Relaxed crystal structures

ZrRu2P2 (I4/mmm), relaxed in r2SCAN:
{"group": "I4/mmm", "cell": {"a": 3.952, "c": 9.355}, "sites": [["Zr", "2a", 0, 0, 0], ["Ru", "4d", 0, 0.5, 0.25], ["P", "4e", 0, 0, 0.3809]]}

KPd2P2 (I4/mmm), relaxed in r2SCAN:
{"group": "I4/mmm", "cell": {"a": 4.27, "c": 9.601}, "sites": [["K", "2a", 0, 0, 0], ["Pd", "4d", 0, 0.5, 0.25], ["P", "4e", 0, 0, 0.3852]]}

NaPd2P2 (I4/mmm), relaxed in r2SCAN:
{"group": "I4/mmm", "cell": {"a": 4.13, "c": 9.494}, "sites": [["Na", "2a", 0, 0, 0], ["Pd", "4d", 0, 0.5, 0.25], ["P", "4e", 0, 0, 0.3882]]}

BaCu2P2 (I4/mmm), relaxed in r2SCAN:
{"group": "I4/mmm", "cell": {"a": 4.304, "c": 9.698}, "sites": [["Ba", "2a", 0, 0, 0], ["Cu", "4d", 0, 0.5, 0.25], ["P", "4e", 0, 0, 0.3745]]}

MgOs2P2 (I4/mmm), relaxed in r2SCAN:
{"group": "I4/mmm", "cell": {"a": 4.098, "c": 8.902}, "sites": [["Mg", "2a", 0, 0, 0], ["Os", "4d", 0, 0.5, 0.25], ["P", "4e", 0, 0, 0.3747]]}

LiOs2P2 (I4/mmm), relaxed in r2SCAN:
{"group": "I4/mmm", "cell": {"a": 4.054, "c": 8.997}, "sites": [["Li", "2a", 0, 0, 0], ["Os", "4d", 0, 0.5, 0.25], ["P", "4e", 0, 0, 0.3741]]}

LiOs2P2 (I4/mmm), relaxed in PBE:
{"group": "I4/mmm", "cell": {"a": 4.08, "c": 9.041}, "sites": [["Li", "2a", 0, 0, 0], ["Os", "4d", 0, 0.5, 0.25], ["P", "4e", 0, 0, 0.3743]]}

MgRu2P2 (I4/mmm), relaxed in PBE:
{"group": "I4/mmm", "cell": {"a": 4.077, "c": 9.057}, "sites": [["Mg", "2a", 0, 0, 0], ["Ru", "4d", 0, 0.5, 0.25], ["P", "4e", 0, 0, 0.375]]}
